Relaxed structures from a DFT study of these cases:
- RuO4 adsorbed on a full inhibitor layer of butyltrihydroxysilane (bound by Si(nBu)(OH)3 → SiC4H11O3* + H*; 2.8 per nm²) on methylated amorphous SiO2 (a model of SiOCH), with 2.8 Si-CH3 and 1.4 OH per nm²
- the reaction [C4H10O3Si]H* + RuO4 → [C4H10O3Si]ORuO2(OH)* at a full inhibitor layer of butyltrihydroxysilane (bound by Si(nBu)(OH)3 → SiC4H11O3* + H*; 2.8 per nm²) on methylated amorphous SiO2 (a model of SiOCH), with 2.8 Si-CH3 and 1.4 OH per nm²
- the reaction C-H* + RuO4 → C-(RuO4·H)* at a full inhibitor layer of butyltrihydroxysilane (bound by Si(nBu)(OH)3 → SiC4H11O3* + H*; 2.8 per nm²) on methylated amorphous SiO2 (a model of SiOCH), with 2.8 Si-CH3 and 1.4 OH per nm²
- RuO4 adsorbed on a full inhibitor layer of butyltrihydroxysilane (bound by Si(nBu)(OH)3 → SiC4H11O3* + H*; 2.8 per nm²), less one molecule per cell, on methylated amorphous SiO2 (a model of SiOCH), with 2.8 Si-CH3 and 1.4 OH per nm²
- the reaction C-H* + RuO4 → C-(RuO4·H)* at a full inhibitor layer of butyltrihydroxysilane (bound by Si(nBu)(OH)3 → SiC4H11O3* + H*; 2.8 per nm²), less one molecule per cell, on methylated amorphous SiO2 (a model of SiOCH), with 2.8 Si-CH3 and 1.4 OH per nm²
- the reaction [C4H10O3Si]H* + RuO4 → [C4H10O3Si]RuO3(OH)* at a full inhibitor layer of butyltrihydroxysilane (bound by Si(nBu)(OH)3 → SiC4H11O3* + H*; 2.8 per nm²), less one molecule per cell, on methylated amorphous SiO2 (a model of SiOCH), with 2.8 Si-CH3 and 1.4 OH per nm²

They can include metastable forms and reference structures, such as a clean host or a free molecule. Learned potentials proposed many of the starting structures, and made any amorphous part.

A slab (C16H56O65Si32), relaxed in r2SCAN+rVV10 with the first 34 atoms held:
169
Lattice="12.0481 0 0 -0.1842 12.0409 0 0 0 30" pbc="T T F"
H 6.495 8.504 6
H 1.397 2.37 6.221
H 5.891 4.253 6.189
H 11.44 11.547 6.235
O 0.269 11.591 6.618
O 0.771 2.226 6.933
O 8.161 3.645 7.092
H 10.633 4.226 7.212
Si 6.606 3.958 7.436
Si 6.571 8.685 7.449
Si 0.771 0.764 7.654
O 7.192 10.182 7.744
H 2.94 4.14 7.884
Si 9.444 3.98 8.027
O 5.941 2.668 8.148
O 7.549 7.546 8.092
O 5.076 8.57 8.086
O 2.237 0.405 8.21
O 6.488 5.182 8.481
O 9.145 0.083 8.704
O 11.695 0.874 8.784
O 9.067 5.368 8.81
O 3.884 10.753 8.875
O 9.703 2.679 8.951
Si 7.654 6.183 8.968
Si 7.948 10.878 9.001
Si 3.326 0.06 9.346
Si 10.2 1.178 9.301
Si 4.285 9.267 9.312
O 8.806 9.659 9.647
O 2.968 8.441 9.835
O 6.863 11.426 10.101
O 5.329 9.28 10.562
O 2.308 11.819 10.685
Si 2.921 4.272 9.358
O 2.903 5.864 9.538
Si 5.314 2.527 9.624
O 4.468 1.156 9.653
O 4.307 3.722 9.99
O 1.715 3.549 10.194
O 7.358 6.489 10.516
O 6.573 2.664 10.618
Si 2.911 7.034 10.625
O 10.226 1.058 10.912
Si 9.261 9.532 11.203
O 10.795 9.937 11.414
O 1.57 6.918 11.489
O 4.271 7.009 11.525
O 11.671 3.069 11.713
Si 1.233 3.242 11.728
Si 7.13 11.547 11.712
O 8.977 3.234 11.813
O 9.062 8.023 11.762
Si 7.486 2.544 11.924
Si 5.063 8.382 11.915
Si 10.31 2.266 11.995
Si 7.746 7.091 11.953
O 7.807 0.982 12.133
O 8.316 10.514 12.07
Si 2.022 0.237 12.159
O 1.957 1.872 12.263
O 0.351 11.715 12.406
H 10.955 6.828 12.488
O 6.504 7.958 12.541
H 8.615 5.15 12.627
O 1.551 4.537 12.672
O 11.425 6.008 12.679
O 5.915 11.277 12.739
Si 0.998 6.077 12.757
Si 11.56 10.392 12.773
O 4.096 9.189 12.903
O 8.119 5.9 12.992
O 6.727 3.152 13.201
O 0.364 9.112 13.249
O 2.796 11.546 13.237
O 10.269 1.639 13.488
H 10.197 11.662 13.936
Si 3.45 10.236 13.957
O 10.556 10.764 13.996
O 1.509 6.898 14.07
Si 5.956 11.55 14.385
Si 1.115 8.419 14.521
O 6.008 1.097 14.688
Si 6.736 2.546 14.726
H 8.519 5.756 14.708
H 7.83 9.969 14.745
O 2.394 9.371 14.822
O 4.616 10.798 14.919
Si 9.91 2.253 14.973
O 10.624 3.7 15.069
O 8.303 2.366 15.162
C 7.456 10.883 15.205
H 8.267 11.612 15.207
H 10.052 4.459 15.354
H 0.374 3.948 15.519
H 6.96 7.973 15.46
H 4.786 3.723 15.571
O 8.798 5.51 15.611
C 5.845 3.687 15.84
H 6.256 4.694 15.762
O 0.149 8.377 15.788
H 11.351 10.819 15.813
O 10.492 1.183 15.997
O 1.195 4.034 16.04
H 7.218 10.671 16.251
H 3.556 6.772 16.507
C 7.021 7.573 16.475
H 6.165 6.912 16.625
O 11.792 11.165 16.602
H 1.104 2.064 16.68
O 9.847 7.704 16.723
Si 8.594 6.669 16.778
H 5.915 3.361 16.879
H 4.659 9.159 16.892
Si 11.444 7.644 17.04
O 11.885 6.08 17.068
Si 11.477 0.567 17.157
H 8.333 3.362 17.161
H 2.174 7.61 17.153
H 6.914 8.408 17.169
O 0.717 1.552 17.406
Si 0.949 4.934 17.395
C 3.016 6.974 17.44
H 3.229 9.74 17.724
H 8.615 0.327 17.888
C 4.163 9.189 17.862
H 4.11 2.623 18.026
O 8.784 3.257 18.003
H 3.296 4.905 18.064
C 2.51 5.668 18.059
O 8.552 5.893 18.186
H 9.141 10.802 18.252
H 0.388 3.021 18.373
C 3.889 7.789 18.39
H 4.792 9.761 18.546
O 0.3 3.975 18.562
H 4.827 7.255 18.585
C 11.808 8.482 18.631
H 11.483 9.522 18.589
C 9.027 11.826 18.632
H 5.735 4.602 18.742
C 10.581 0.457 18.76
H 6.489 2.194 18.797
H 4.217 1.111 18.919
H 0.826 8.474 18.865
C 4.332 2.193 19.007
H 6.293 11.626 19.038
Si 8.716 4.515 19.069
H 2.284 5.842 19.12
H 10.45 1.472 19.151
H 3.379 7.856 19.358
H 11.277 7.975 19.44
C 5.727 2.572 19.489
H 10.916 4.346 19.484
H 7.017 10.078 19.48
H 11.019 11.962 19.487
H 3.566 2.553 19.699
C 5.913 4.075 19.69
C 6.899 11.119 19.794
O 10.07 4.511 19.945
C 8.253 11.796 19.944
H 8.307 0.783 20.297
C 7.293 4.443 20.256
H 5.927 2.072 20.443
H 5.128 4.429 20.368
H 7.255 5.436 20.719
H 6.333 11.121 20.728
H 8.848 11.28 20.705
H 7.552 3.754 21.067

A slab (C16H56O69RuSi32), relaxed in r2SCAN+rVV10 with the first 34 atoms held:
174
Lattice="12.0481 0 0 -0.1842 12.0409 0 0 0 30" pbc="T T F"
H 6.495 8.504 6
H 1.397 2.37 6.221
H 5.891 4.253 6.189
H 11.44 11.547 6.236
O 0.269 11.591 6.618
O 0.771 2.226 6.933
O 8.161 3.645 7.092
H 10.633 4.226 7.212
Si 6.606 3.958 7.436
Si 6.571 8.685 7.449
Si 0.771 0.764 7.654
O 7.192 10.182 7.744
H 2.94 4.14 7.884
Si 9.444 3.98 8.027
O 5.941 2.668 8.148
O 7.549 7.546 8.092
O 5.076 8.57 8.086
O 2.237 0.405 8.21
O 6.488 5.182 8.481
O 9.145 0.083 8.704
O 11.695 0.874 8.784
O 9.067 5.368 8.81
O 3.884 10.753 8.875
O 9.703 2.679 8.951
Si 7.654 6.183 8.968
Si 7.948 10.878 9.001
Si 3.326 0.06 9.346
Si 10.2 1.178 9.301
Si 4.285 9.267 9.312
O 8.806 9.659 9.647
O 2.968 8.441 9.835
O 6.863 11.426 10.101
O 5.329 9.28 10.562
O 2.308 11.819 10.685
Si 2.919 4.277 9.347
O 2.904 5.871 9.501
O 4.466 1.16 9.648
Si 5.308 2.532 9.629
O 4.303 3.732 9.982
O 1.713 3.559 10.181
O 7.359 6.493 10.516
Si 2.913 7.025 10.604
O 6.52 2.673 10.684
O 10.217 1.08 10.918
Si 9.269 9.532 11.2
O 10.795 9.969 11.386
O 1.565 6.892 11.455
O 4.277 6.984 11.497
O 11.668 3.093 11.677
Si 1.233 3.244 11.713
Si 7.138 11.525 11.706
O 8.939 3.246 11.787
O 9.068 8.02 11.759
Si 5.047 8.368 11.899
Si 10.298 2.308 11.982
Si 7.47 2.526 11.963
Si 7.739 7.104 11.953
O 7.791 0.961 12.144
O 8.323 10.502 12.065
Si 2.041 0.247 12.168
O 1.972 1.885 12.247
O 0.365 11.752 12.429
H 10.941 6.812 12.469
O 6.489 7.963 12.54
O 1.554 4.536 12.661
H 8.616 5.18 12.675
O 11.421 6.002 12.677
Si 0.994 6.07 12.729
Si 11.583 10.404 12.734
O 5.921 11.192 12.709
O 4.018 9.146 12.851
O 8.082 5.918 13.01
O 0.519 9.151 13.054
O 2.843 11.563 13.243
O 6.773 3.067 13.318
O 10.267 1.797 13.508
Si 3.462 10.218 13.933
O 10.549 10.637 13.945
O 1.503 6.921 14.032
Si 1.119 8.467 14.394
Si 6.024 11.365 14.359
O 6.059 0.899 14.71
H 8.43 11.272 14.747
Si 6.747 2.352 14.795
H 8.15 5.791 14.774
O 2.375 9.405 14.823
H 7.748 9.665 14.82
H 10.978 10.855 14.793
O 4.695 10.609 14.892
Si 9.884 2.302 15.001
C 7.564 10.705 15.091
O 10.314 3.863 15.195
O 8.292 2.171 15.296
H 9.593 4.525 15.39
H 11.963 4.248 15.461
H 5.493 4.341 15.532
O 0.06 8.516 15.591
O 0.858 4.283 15.743
O 8.361 5.518 15.69
H 3.056 6.032 15.756
O 4.249 2.78 15.877
C 5.589 3.322 15.928
H 6.562 7.986 15.882
O 10.768 1.428 16.013
H 1.233 2.786 15.968
O 0.127 11.441 16.088
O 1.401 1.817 16.18
H 7.511 10.779 16.18
H 1.013 11.062 16.163
O 9.757 7.675 16.394
O 3.006 12.033 16.598
Si 0.105 0.911 16.697
C 2.843 6.008 16.828
Si 8.49 6.736 16.815
Si 11.319 7.819 16.832
C 6.906 7.67 16.869
H 5.959 3.443 16.954
Si 1.144 5.296 17.02
O -0.097 6.337 17.033
Ru 3.495 1.566 17.119
H 3.996 7.824 17.058
H 2.284 8.09 17.136
H 3.55 5.289 17.263
H 6.14 7.016 17.294
H 5.871 1.529 17.442
H 10.229 3.683 17.451
C 3.07 7.394 17.452
H 6.975 8.556 17.502
O 5.138 1.21 17.984
O 9.697 3.558 18.244
O 8.774 6.049 18.238
H 11.09 9.81 18.229
H 9.771 1.088 18.401
O 2.819 2.501 18.369
O 0.952 4.492 18.439
C 11.496 8.808 18.364
C 11.92 0.971 18.525
H 1.597 3.789 18.631
H 0.497 8.906 18.651
H 0.035 2.011 18.831
H 10.17 11.521 18.79
H 0.649 0.386 19.032
C 10.518 0.545 18.984
C 3.136 7.389 18.973
Si 9.438 4.88 19.184
H 10.97 8.315 19.185
H 4.398 9.142 19.153
H 2.679 9.496 19.236
H 3.91 6.68 19.295
H 6.846 3.196 19.435
H 6.41 4.897 19.449
H 2.194 7.011 19.39
H 11.64 5.122 19.485
C 3.442 8.772 19.533
O 10.803 5.444 19.857
C 6.823 4.09 20.07
H 4.493 2.548 20.209
H 4.036 4.247 20.193
H 8.131 1.121 20.289
C 10.271 0.831 20.46
C 8.241 4.45 20.515
H 10.494 1.887 20.649
H 3.491 8.767 20.622
H 8.411 11.513 20.705
C 4.48 3.46 20.809
C 8.838 0.525 20.872
H 10.973 0.253 21.072
H 8.666 3.629 21.104
C 5.886 3.837 21.246
H 8.207 5.308 21.198
H 3.819 3.295 21.661
H 8.665 0.74 21.928
H 6.309 3.041 21.869
H 5.86 4.735 21.875

A slab (C16H56O65Si32), relaxed in r2SCAN+rVV10 with the first 34 atoms held:
169
Lattice="12.0481 0 0 -0.1842 12.0409 0 0 0 30" pbc="T T F"
H 6.495 8.504 6
H 1.397 2.37 6.221
H 5.891 4.253 6.189
H 11.44 11.547 6.235
O 0.269 11.591 6.618
O 0.771 2.226 6.933
O 8.161 3.645 7.092
H 10.633 4.226 7.212
Si 6.606 3.958 7.436
Si 6.571 8.685 7.449
Si 0.771 0.764 7.654
O 7.192 10.182 7.744
H 2.94 4.14 7.884
Si 9.444 3.98 8.027
O 5.941 2.668 8.148
O 7.549 7.546 8.092
O 5.076 8.57 8.086
O 2.237 0.405 8.21
O 6.488 5.182 8.481
O 9.145 0.083 8.704
O 11.695 0.874 8.784
O 9.067 5.368 8.81
O 3.884 10.753 8.875
O 9.703 2.679 8.951
Si 7.654 6.183 8.968
Si 7.948 10.878 9.001
Si 3.326 0.06 9.346
Si 10.2 1.178 9.301
Si 4.285 9.267 9.312
O 8.806 9.659 9.647
O 2.968 8.441 9.835
O 6.863 11.426 10.101
O 5.329 9.28 10.562
O 2.308 11.819 10.685
Si 2.932 4.277 9.355
O 2.921 5.87 9.527
Si 5.316 2.526 9.626
O 4.467 1.158 9.651
O 4.316 3.728 9.988
O 1.73 3.56 10.195
O 7.348 6.486 10.513
O 6.561 2.66 10.639
Si 2.916 7.033 10.621
O 10.232 1.063 10.91
Si 9.257 9.529 11.207
O 10.788 9.935 11.428
O 1.572 6.898 11.481
O 4.268 7.012 11.531
O 11.671 3.095 11.668
Si 1.232 3.243 11.72
O 9.069 8.01 11.75
Si 7.133 11.547 11.711
O 8.977 3.243 11.788
Si 7.497 2.538 11.929
Si 7.75 7.086 11.946
Si 5.071 8.38 11.914
Si 10.319 2.281 11.979
O 7.827 0.978 12.128
O 8.286 10.484 12.069
Si 2.012 0.23 12.161
O 1.942 1.868 12.257
O 0.351 11.704 12.444
H 10.969 6.829 12.471
O 6.51 7.951 12.541
H 8.593 5.123 12.593
O 1.552 4.528 12.683
O 11.438 6.023 12.718
O 5.903 11.307 12.73
Si 1.012 6.071 12.76
Si 11.558 10.37 12.79
O 4.117 9.193 12.91
O 8.124 5.884 12.974
O 6.767 3.141 13.23
O 0.476 9.12 13.185
O 2.815 11.557 13.234
O 10.305 1.699 13.476
Si 3.483 10.258 13.952
O 10.488 10.616 13.963
O 1.548 6.895 14.07
Si 5.99 11.548 14.377
Si 1.176 8.432 14.476
H 8.557 5.761 14.637
O 6.067 1.088 14.723
Si 6.792 2.537 14.754
O 2.439 9.389 14.84
H 7.684 9.818 14.796
H 10.876 10.814 14.837
H 8.388 11.417 14.839
O 4.642 10.815 14.925
Si 9.963 2.256 14.962
O 10.68 3.704 15.107
C 7.504 10.842 15.12
O 8.359 2.37 15.198
H 10.094 4.466 15.344
H 6.877 7.81 15.431
H 0.385 3.955 15.523
O 8.845 5.529 15.543
H 4.847 3.727 15.602
O 0.228 8.438 15.776
C 5.898 3.661 15.892
H 6.329 4.662 15.858
O 10.559 1.208 16.011
O 1.204 4.034 16.055
H 7.419 10.853 16.209
O -0.12 11.287 16.209
C 7.046 7.535 16.475
H 3.605 6.734 16.563
O 9.887 7.749 16.614
H 0.489 10.64 16.573
H 1.15 2.231 16.656
Si 8.659 6.679 16.71
H 6.227 6.879 16.778
H 5.94 3.295 16.921
Si 11.639 0.589 17.043
O 11.918 6.117 17.026
Si 11.47 7.673 16.973
H 4.699 9.145 16.967
H 8.435 3.222 17.123
H 6.981 8.444 17.074
H 2.214 7.591 17.16
O 0.847 1.592 17.327
Si 0.942 4.949 17.397
C 3.042 6.951 17.479
H 3.258 9.724 17.779
C 4.187 9.166 17.929
H 9.568 10.534 17.886
O 8.914 3.24 17.958
H 8.641 12.015 17.993
H 3.275 4.88 18.121
C 2.502 5.656 18.095
O 8.743 5.912 18.121
H 0.361 3.059 18.393
C 3.897 7.765 18.446
C 9.392 11.414 18.52
O 0.242 4.011 18.554
C 11.805 8.505 18.581
H 11.466 9.541 18.577
H 4.804 9.73 18.63
C 10.857 0.201 18.662
H 4.832 7.233 18.659
H 0.819 8.491 18.839
H 6.969 1.833 19.043
Si 8.727 4.512 18.981
H 2.253 5.84 19.15
H 6.852 10.552 19.062
H 10.627 1.148 19.166
H 5.378 2.568 19.165
H 7.883 9.123 19.189
H 6.327 4.818 19.279
H 11.396 11.727 19.306
H 3.37 7.832 19.405
H 11.261 7.985 19.374
H 10.842 4.312 19.604
C 7.606 10.059 19.681
H 5.271 0.172 19.85
C 6.197 2.14 19.757
C 7.144 4.512 19.946
C 8.821 10.957 19.856
O 9.97 4.458 20.015
H 9.597 10.426 20.419
C 5.679 0.93 20.522
H 8.562 11.84 20.451
H 7.138 9.808 20.635
C 6.753 3.221 20.679
H 7.249 5.334 20.666
H 6.474 0.463 21.107
H 4.886 1.219 21.216
H 7.614 2.825 21.228
H 5.992 3.45 21.434

A slab (C16H56O69RuSi32), relaxed in r2SCAN+rVV10 with the first 34 atoms held:
174
Lattice="12.0481 0 0 -0.1842 12.0409 0 0 0 30" pbc="T T F"
H 6.495 8.504 6
H 1.397 2.37 6.221
H 5.891 4.253 6.189
H 11.44 11.547 6.236
O 0.269 11.591 6.618
O 0.771 2.226 6.933
O 8.161 3.645 7.092
H 10.633 4.226 7.212
Si 6.606 3.958 7.436
Si 6.571 8.685 7.449
Si 0.771 0.764 7.654
O 7.192 10.182 7.744
H 2.94 4.14 7.884
Si 9.444 3.98 8.027
O 5.941 2.668 8.148
O 7.549 7.546 8.092
O 5.076 8.57 8.086
O 2.237 0.405 8.21
O 6.488 5.182 8.481
O 9.145 0.083 8.704
O 11.695 0.874 8.784
O 9.067 5.368 8.81
O 3.884 10.753 8.875
O 9.703 2.679 8.951
Si 7.654 6.183 8.968
Si 7.948 10.878 9.001
Si 3.326 0.06 9.346
Si 10.2 1.178 9.301
Si 4.285 9.267 9.312
O 8.806 9.659 9.647
O 2.968 8.441 9.835
O 6.863 11.426 10.101
O 5.329 9.28 10.562
O 2.308 11.819 10.685
Si 2.924 4.274 9.357
O 2.893 5.866 9.537
Si 5.314 2.529 9.626
O 4.465 1.161 9.651
O 4.313 3.732 9.985
O 1.727 3.545 10.195
O 7.345 6.49 10.51
O 6.557 2.666 10.64
Si 2.914 7.034 10.626
O 10.229 1.061 10.91
Si 9.259 9.53 11.208
O 10.792 9.928 11.437
O 1.585 6.917 11.511
O 4.28 7.004 11.517
O 11.667 3.092 11.677
Si 1.23 3.238 11.724
Si 7.13 11.547 11.71
O 8.973 3.24 11.795
O 9.068 8.011 11.75
Si 7.488 2.543 11.935
Si 7.752 7.085 11.942
Si 5.075 8.374 11.909
Si 10.315 2.277 11.982
O 7.812 0.981 12.134
O 8.289 10.49 12.066
Si 2.013 0.224 12.165
O 1.935 1.861 12.264
H 10.975 6.837 12.495
O 6.512 7.947 12.542
O 0.358 11.687 12.458
H 8.61 5.123 12.574
O 1.556 4.529 12.677
O 11.441 6.022 12.717
O 5.896 11.292 12.721
Si 1.015 6.072 12.774
Si 11.546 10.365 12.809
O 4.114 9.181 12.902
O 8.126 5.875 12.958
O 6.757 3.155 13.231
O 0.441 9.11 13.241
O 2.821 11.55 13.234
O 10.3 1.683 13.476
Si 3.489 10.247 13.945
O 10.458 10.633 13.957
O 1.535 6.888 14.097
Si 5.979 11.552 14.366
Si 1.181 8.427 14.512
H 8.435 5.68 14.611
O 6.027 1.091 14.689
Si 6.763 2.531 14.749
O 2.453 9.38 14.839
H 7.73 9.873 14.777
H 8.372 11.497 14.845
Si 9.939 2.264 14.946
O 4.647 10.797 14.924
H 10.804 10.788 14.857
O 10.609 3.739 15.044
C 7.509 10.885 15.111
O 8.332 2.335 15.182
H 9.988 4.471 15.294
H 6.955 7.867 15.332
H 0.221 3.941 15.526
O 8.7 5.439 15.524
H 4.816 3.673 15.624
C 5.866 3.62 15.918
H 6.282 4.627 15.936
O 0.295 8.444 15.855
O 10.573 1.275 16.025
O 1.091 4.063 15.968
H 2.024 2.541 16.147
H 7.407 10.885 16.198
O 2.867 2.041 16.302
H 3.588 6.38 16.44
C 7.097 7.612 16.385
O 9.952 7.596 16.444
O 11.635 11.164 16.355
Si 8.643 6.652 16.64
H 6.235 7.02 16.695
H 0.235 10.538 16.693
H 4.385 8.944 16.832
H 5.896 3.204 16.929
H 8.42 3.243 17.033
Si 11.475 7.668 17.001
H 7.084 8.541 16.956
Si 11.487 0.538 17.125
O 0.033 6.183 17.205
Si 0.972 4.876 17.393
O 4.376 0.653 17.533
O 0.792 1.385 17.459
C 3.543 6.359 17.536
H 2.155 8.007 17.549
H 8.566 0.327 17.835
Ru 2.712 0.866 17.768
O 8.942 3.283 17.84
H 3.215 4.244 17.819
O 1.983 11.301 17.763
H 4.572 6.196 17.88
C 4.113 8.814 17.881
H 9.114 10.774 17.882
C 2.687 5.186 18.027
O 8.711 5.948 18.088
C 3.075 7.716 18.059
H 3.736 9.778 18.238
H 0.313 2.975 18.304
H 5.021 8.585 18.443
O 0.189 3.924 18.487
H 10.931 9.526 18.506
C 8.991 11.702 18.456
C 11.505 8.602 18.587
C 10.535 0.319 18.701
H 6.29 11.251 18.783
Si 8.705 4.517 18.897
H 0.467 8.846 18.919
H 7.106 9.702 19.001
H 6.295 4.727 19.086
H 2.613 5.231 19.121
H 2.824 7.618 19.122
H 10.399 1.305 19.158
O 2.628 1.573 19.288
H 6.802 2.26 19.336
H 11.036 7.989 19.361
H 10.955 11.768 19.399
C 6.922 10.674 19.465
H 10.8 4.286 19.557
C 8.235 11.389 19.745
C 7.077 4.361 19.766
O 9.926 4.451 19.957
C 6.745 2.932 20.203
H 4.613 3.183 20.155
H 8.237 0.281 20.288
H 5.041 0.72 20.312
H 6.349 10.502 20.378
H 8.866 10.77 20.391
H 7.059 5.037 20.629
C 5.371 2.793 20.845
H 7.51 2.577 20.905
C 5.042 1.351 21.206
H 4.063 1.263 21.679
H 5.324 3.424 21.739
H 5.787 0.939 21.892

A slab (C16H56O69RuSi32), relaxed in r2SCAN+rVV10 with the first 34 atoms held:
174
Lattice="12.0481 0 0 -0.1842 12.0409 0 0 0 30" pbc="T T F"
H 6.495 8.504 6
H 1.397 2.37 6.221
H 5.891 4.253 6.189
H 11.44 11.547 6.236
O 0.269 11.591 6.618
O 0.771 2.226 6.933
O 8.161 3.645 7.092
H 10.633 4.226 7.212
Si 6.606 3.958 7.436
Si 6.571 8.685 7.449
Si 0.771 0.764 7.654
O 7.192 10.182 7.744
H 2.94 4.14 7.884
Si 9.444 3.98 8.027
O 5.941 2.668 8.148
O 7.549 7.546 8.092
O 5.076 8.57 8.086
O 2.237 0.405 8.21
O 6.488 5.182 8.481
O 9.145 0.083 8.704
O 11.695 0.874 8.784
O 9.067 5.368 8.81
O 3.884 10.753 8.875
O 9.703 2.679 8.951
Si 7.654 6.183 8.968
Si 7.948 10.878 9.001
Si 3.326 0.06 9.346
Si 10.2 1.178 9.301
Si 4.285 9.267 9.312
O 8.806 9.659 9.647
O 2.968 8.441 9.835
O 6.863 11.426 10.101
O 5.329 9.28 10.562
O 2.308 11.819 10.685
Si 2.919 4.272 9.358
O 2.879 5.864 9.542
Si 5.312 2.53 9.625
O 4.463 1.162 9.651
O 4.311 3.734 9.984
O 1.725 3.537 10.195
O 7.346 6.489 10.51
O 6.555 2.666 10.638
Si 2.914 7.035 10.628
O 10.229 1.063 10.911
Si 9.259 9.53 11.208
O 10.792 9.926 11.446
O 1.591 6.927 11.524
O 4.285 6.999 11.51
O 11.664 3.094 11.681
Si 1.227 3.236 11.724
O 9.068 8.011 11.75
Si 7.129 11.546 11.71
O 8.969 3.241 11.794
Si 7.484 2.543 11.933
Si 7.753 7.084 11.943
Si 5.078 8.369 11.905
Si 10.311 2.279 11.983
O 7.807 0.981 12.135
O 8.289 10.49 12.065
Si 2.016 0.22 12.167
O 1.928 1.857 12.266
H 10.977 6.838 12.512
O 6.513 7.945 12.543
O 0.369 11.668 12.471
H 8.617 5.127 12.582
O 1.557 4.529 12.674
O 11.443 6.018 12.712
O 5.895 11.288 12.719
Si 1.015 6.071 12.778
Si 11.536 10.361 12.824
O 4.112 9.174 12.895
O 8.126 5.876 12.961
O 6.749 3.155 13.228
O 2.836 11.554 13.23
O 0.4 9.093 13.284
O 10.291 1.69 13.479
Si 3.494 10.244 13.937
O 10.441 10.658 13.957
O 1.528 6.88 14.108
Si 5.975 11.55 14.363
Si 1.182 8.419 14.534
H 8.372 5.673 14.623
O 6.005 1.088 14.678
Si 6.742 2.527 14.744
O 2.452 9.383 14.825
H 7.743 9.89 14.771
O 4.652 10.781 14.923
H 10.781 10.803 14.862
H 8.367 11.52 14.854
Si 9.915 2.26 14.95
O 10.563 3.744 15.06
C 7.509 10.898 15.111
O 8.308 2.321 15.184
H 9.926 4.465 15.3
H 6.969 7.934 15.444
O 8.623 5.419 15.537
H 4.78 3.641 15.61
H 0.156 3.948 15.565
C 5.832 3.613 15.906
H 6.228 4.628 15.911
O 0.355 8.431 15.916
O 10.554 1.272 16.025
O 1.036 4.049 15.993
H 1.956 2.502 16.117
O 2.8 1.996 16.245
H 7.4 10.889 16.197
O 10.015 7.508 16.395
O 11.588 11.147 16.374
H 3.27 6.602 16.52
C 7.158 7.661 16.484
Si 8.671 6.631 16.653
H 0.182 10.514 16.712
H 6.29 7.101 16.836
H 5.871 3.208 16.921
H 8.386 3.231 17.044
Si 11.504 7.645 17.029
Si 11.449 0.527 17.136
H 7.219 8.583 17.063
H 3.715 9.13 17.07
O 0.102 6.191 17.305
Si 0.977 4.834 17.438
O 4.346 0.646 17.469
O 0.759 1.366 17.477
H 3.266 4.205 17.631
H 4.551 6.177 17.637
C 3.472 6.361 17.572
Ru 2.687 0.847 17.735
H 8.523 0.382 17.839
O 1.959 11.285 17.754
O 8.896 3.251 17.859
H 9.023 10.808 17.908
C 2.727 5.088 17.997
O 8.779 5.922 18.096
C 3.915 8.813 18.095
H 4.99 8.644 18.188
H 0.293 2.944 18.341
H 2.061 7.755 18.397
O 0.174 3.894 18.526
C 3.135 7.557 18.456
H 10.737 9.468 18.471
C 8.927 11.747 18.47
C 11.42 8.624 18.588
C 10.49 0.325 18.709
H 3.659 9.643 18.76
H 6.206 11.411 18.811
Si 8.696 4.496 18.91
H 0.341 9.009 18.91
H 6.955 9.83 19.041
H 6.288 4.768 19.054
H 2.745 5.007 19.09
H 10.38 1.313 19.171
O 2.633 1.568 19.251
H 6.734 2.3 19.398
H 11.029 7.989 19.387
H 10.896 11.756 19.404
H 3.333 7.285 19.499
C 6.818 10.814 19.496
H 10.778 4.237 19.6
C 7.052 4.408 19.758
C 8.161 11.476 19.762
O 9.896 4.386 19.989
C 6.683 3.003 20.24
H 4.555 3.282 20.152
H 8.205 0.379 20.297
H 4.949 0.823 20.436
H 6.244 10.677 20.414
H 8.769 10.837 20.413
H 7.038 5.114 20.596
C 5.298 2.915 20.87
H 7.431 2.657 20.963
C 4.944 1.499 21.298
H 5.25 3.591 21.732
H 3.956 1.447 21.756
H 5.672 1.113 22.017
